Relaxed surfaces of C4Hf8PBr7Au (Cm)

Miller indices refer to the conventional cell with roughly a = 12.0 Å, b = 7.0 Å, c = 10.3 Å, beta = 90.2°. A slab's termination, or an adsorbate's site, needn't be the most stable one. Unless it was free, the lattice is the bulk crystal's, which may come from another functional.

A (001) slab (1 Au, 7 Br, 4 C, 8 Hf and 1 P atoms), relaxed in r2SCAN with the first 8 atoms held:
21
Lattice="6.9409 0 0 -3.4769 6.0072 0 0 0 23.1691" pbc="T T F"
Hf 1.761 1.03 11.375
Hf 5.148 1.034 11.387
Hf -0.021 4.014 11.408
Hf 3.454 3.967 11.375
C 3.453 0 12.6
C 6.931 0.006 12.596
C -1.747 3.019 12.6
C 1.711 3.016 12.59
Au 3.469 2.002 7.533
Br -0.018 2.015 9.506
Br -1.749 5.011 9.5
Br 1.712 5.013 9.506
P 3.457 2.009 9.767
Hf -0.015 2.016 13.718
Hf 3.452 2.012 13.719
Hf -1.751 5.012 13.721
Hf 1.712 5.01 13.718
Br 1.719 1.01 15.654
Br 5.19 1.01 15.652
Br -0.018 4.013 15.663
Br 3.451 4.013 15.654
